Relaxed crystal structures

Ba2YMgSb3 (P63/mmc), relaxed in r2SCAN:
{"group": "P6_3/mmc", "cell": {"a": 4.811, "c": 25.234}, "sites": [["Y", "2a", 0, 0, 0], ["Sb", "4f", "1/3", "2/3", 0.0649], ["Ba", "4f", "2/3", "1/3", 0.1402], ["Sb", "2b", 0, 0, 0.25], ["Mg", "2c", "1/3", "2/3", 0.25]]}

BaY2Au2ZnSb4 (I-42d), relaxed in r2SCAN:
{"group": "I-42d", "cell": {"a": 10.312, "c": 9.819}, "sites": [["Ba", "4a", 0, 0, 0], ["Zn", "4b", 0, 0, 0.5], ["Y", "8d", 0.3885, 0.25, 0.125], ["Au", "8d", 0.8648, 0.25, 0.125], ["Sb", "16e", 0.0768, 0.3365, 0.9458]]}

Li3BaYMg2Sb4 (P3m1), relaxed in r2SCAN:
{"group": "P3m1", "cell": {"a": 4.666, "c": 15.539}, "sites": [["Y", "1a", 0, 0, 0], ["Sb", "1b", "1/3", "2/3", 0.1021], ["Li", "1c", "2/3", "1/3", 0.159], ["Li", "1a", 0, 0, 0.2494], ["Li", "1b", "1/3", "2/3", 0.2937], ["Sb", "1c", "2/3", "1/3", 0.3379], ["Ba", "1a", 0, 0, 0.4806], ["Sb", "1b", "1/3", "2/3", 0.6333], ["Mg", "1c", "2/3", "1/3", 0.6874], ["Mg", "1b", "1/3", "2/3", 0.8159], ["Sb", "1c", "2/3", "1/3", 0.8795]]}

Li3BaYCd2Sb4 (P3m1), relaxed in r2SCAN:
{"group": "P3m1", "cell": {"a": 4.681, "c": 15.578}, "sites": [["Y", "1a", 0, 0, 0], ["Sb", "1b", "1/3", "2/3", 0.1032], ["Li", "1c", "2/3", "1/3", 0.1591], ["Li", "1a", 0, 0, 0.2468], ["Li", "1b", "1/3", "2/3", 0.2942], ["Sb", "1c", "2/3", "1/3", 0.3377], ["Ba", "1a", 0, 0, 0.4784], ["Sb", "1b", "1/3", "2/3", 0.6278], ["Cd", "1c", "2/3", "1/3", 0.6843], ["Cd", "1b", "1/3", "2/3", 0.8142], ["Sb", "1c", "2/3", "1/3", 0.8838]]}

LiBaYCd3Sb4 (P21/m), relaxed in r2SCAN:
{"group": "P2_1/m", "cell": {"a": 8.143, "b": 4.696, "c": 15.561, "beta": 89.89}, "sites": [["Y", "2e", 0.2478, 0.25, 0.0049], ["Ba", "2e", 0.2489, 0.25, 0.5], ["Sb", "2e", 0.5879, 0.25, 0.1075], ["Sb", "2e", 0.078, 0.75, 0.1085], ["Li", "2e", 0.9182, 0.25, 0.1763], ["Cd", "2e", 0.4128, 0.75, 0.1711], ["Cd", "2e", 0.5908, 0.25, 0.3022], ["Cd", "2e", 0.0749, 0.75, 0.2981], ["Sb", "2e", 0.9188, 0.25, 0.3604], ["Sb", "2e", 0.4145, 0.75, 0.3571]]}

LiBaYMgCd2Sb4 (P21/m), relaxed in r2SCAN:
{"group": "P2_1/m", "cell": {"a": 8.121, "b": 4.683, "c": 15.564, "beta": 89.94}, "sites": [["Y", "2e", 0.2437, 0.25, 0.0008], ["Ba", "2e", 0.2498, 0.25, 0.5003], ["Sb", "2e", 0.583, 0.25, 0.1088], ["Sb", "2e", 0.0838, 0.75, 0.1084], ["Li", "2e", 0.9198, 0.25, 0.1767], ["Mg", "2e", 0.4135, 0.75, 0.1732], ["Cd", "2e", 0.5901, 0.25, 0.3004], ["Cd", "2e", 0.076, 0.75, 0.298], ["Sb", "2e", 0.9184, 0.25, 0.3601], ["Sb", "2e", 0.4149, 0.75, 0.356]]}

Li3BaYCd2Sb4 (P21/m), relaxed in r2SCAN:
{"group": "P2_1/m", "cell": {"a": 8.138, "b": 4.677, "c": 15.492, "beta": 90.39}, "sites": [["Y", "2e", 0.2489, 0.25, -0.0024], ["Ba", "2e", 0.254, 0.25, 0.5003], ["Sb", "2e", 0.5803, 0.25, 0.1069], ["Sb", "2e", 0.0901, 0.75, 0.1103], ["Li", "2e", 0.9034, 0.25, 0.1704], ["Li", "2e", 0.436, 0.75, 0.1639], ["Li", "2e", 0.2539, 0.25, 0.2267], ["Cd", "2e", 0.5923, 0.25, 0.2939], ["Cd", "2e", 0.0702, 0.75, 0.2979], ["Sb", "2e", 0.9171, 0.25, 0.36], ["Sb", "2e", 0.4121, 0.75, 0.3529]]}

LiBaYMg2Ag2Sb4 (P21/m), relaxed in r2SCAN:
{"group": "P2_1/m", "cell": {"a": 8.109, "b": 4.65, "c": 15.595, "beta": 91}, "sites": [["Y", "2e", 0.2499, 0.25, -0.0043], ["Ba", "2e", 0.2582, 0.25, 0.4977], ["Sb", "2e", 0.5875, 0.25, 0.1069], ["Sb", "2e", 0.0858, 0.75, 0.1109], ["Ag", "2e", 0.914, 0.25, 0.176], ["Ag", "2e", 0.4277, 0.75, 0.1614], ["Li", "2e", 0.256, 0.25, 0.2195], ["Mg", "2e", 0.5951, 0.25, 0.293], ["Mg", "2e", 0.0594, 0.75, 0.298], ["Sb", "2e", 0.9148, 0.25, 0.3631], ["Sb", "2e", 0.4072, 0.75, 0.3483]]}

Li3BaYMg2Sb4 (P21/m), relaxed in r2SCAN:
{"group": "P2_1/m", "cell": {"a": 8.112, "b": 4.672, "c": 15.483, "beta": 90.32}, "sites": [["Y", "2e", 0.2503, 0.25, -0.0033], ["Ba", "2e", 0.2545, 0.25, 0.499], ["Sb", "2e", 0.5796, 0.25, 0.1091], ["Sb", "2e", 0.0896, 0.75, 0.1121], ["Li", "2e", 0.9064, 0.25, 0.1683], ["Li", "2e", 0.4329, 0.75, 0.1625], ["Li", "2e", 0.2548, 0.25, 0.2216], ["Mg", "2e", 0.595, 0.25, 0.2945], ["Mg", "2e", 0.0679, 0.75, 0.2987], ["Sb", "2e", 0.9191, 0.25, 0.3575], ["Sb", "2e", 0.4108, 0.75, 0.3486]]}

NaLi2BaYCd2Sb4 (P21/m), relaxed in r2SCAN:
{"group": "P2_1/m", "cell": {"a": 8.289, "b": 4.718, "c": 15.557, "beta": 90.21}, "sites": [["Y", "2e", 0.2537, 0.25, -0.0019], ["Ba", "2e", 0.2554, 0.25, 0.5], ["Sb", "2e", 0.5701, 0.25, 0.107], ["Sb", "2e", 0.1022, 0.75, 0.1075], ["Na", "2e", 0.9052, 0.25, 0.1685], ["Li", "2e", 0.4377, 0.75, 0.1646], ["Li", "2e", 0.2654, 0.25, 0.2256], ["Cd", "2e", 0.5946, 0.25, 0.2966], ["Cd", "2e", 0.0745, 0.75, 0.2993], ["Sb", "2e", 0.9192, 0.25, 0.364], ["Sb", "2e", 0.4135, 0.75, 0.3533]]}

Li5BaYCdBi2Sb2 (P3m1), relaxed in r2SCANh:
{"group": "P3m1", "cell": {"a": 4.721, "c": 15.607}, "sites": [["Y", "1a", 0, 0, 0], ["Sb", "1b", "1/3", "2/3", 0.1011], ["Li", "1c", "2/3", "1/3", 0.157], ["Li", "1a", 0, 0, 0.244], ["Li", "1b", "1/3", "2/3", 0.2912], ["Sb", "1c", "2/3", "1/3", 0.3354], ["Ba", "1a", 0, 0, 0.4742], ["Bi", "1b", "1/3", "2/3", 0.6282], ["Cd", "1c", "2/3", "1/3", 0.6916], ["Li", "1a", 0, 0, 0.7631], ["Li", "1b", "1/3", "2/3", 0.8304], ["Bi", "1c", "2/3", "1/3", 0.8821]]}

Li5BaYHgSb4 (P3m1), relaxed in r2SCANh:
{"group": "P3m1", "cell": {"a": 4.661, "c": 15.471}, "sites": [["Y", "1a", 0, 0, 0], ["Sb", "1b", "1/3", "2/3", 0.1039], ["Li", "1c", "2/3", "1/3", 0.1597], ["Li", "1a", 0, 0, 0.2472], ["Li", "1b", "1/3", "2/3", 0.2954], ["Sb", "1c", "2/3", "1/3", 0.3396], ["Ba", "1a", 0, 0, 0.4808], ["Sb", "1b", "1/3", "2/3", 0.634], ["Hg", "1c", "2/3", "1/3", 0.695], ["Li", "1a", 0, 0, 0.7616], ["Li", "1b", "1/3", "2/3", 0.8388], ["Sb", "1c", "2/3", "1/3", 0.884]]}

Li5BaYCdBiSb3 (P3m1), relaxed in r2SCAN:
{"group": "P3m1", "cell": {"a": 4.707, "c": 15.54}, "sites": [["Y", "1a", 0, 0, 0], ["Sb", "1b", "1/3", "2/3", 0.1026], ["Li", "1c", "2/3", "1/3", 0.1577], ["Li", "1a", 0, 0, 0.2444], ["Li", "1b", "1/3", "2/3", 0.2935], ["Sb", "1c", "2/3", "1/3", 0.3372], ["Ba", "1a", 0, 0, 0.4771], ["Bi", "1b", "1/3", "2/3", 0.6322], ["Cd", "1c", "2/3", "1/3", 0.6969], ["Li", "1a", 0, 0, 0.7674], ["Li", "1b", "1/3", "2/3", 0.8383], ["Sb", "1c", "2/3", "1/3", 0.8841]]}
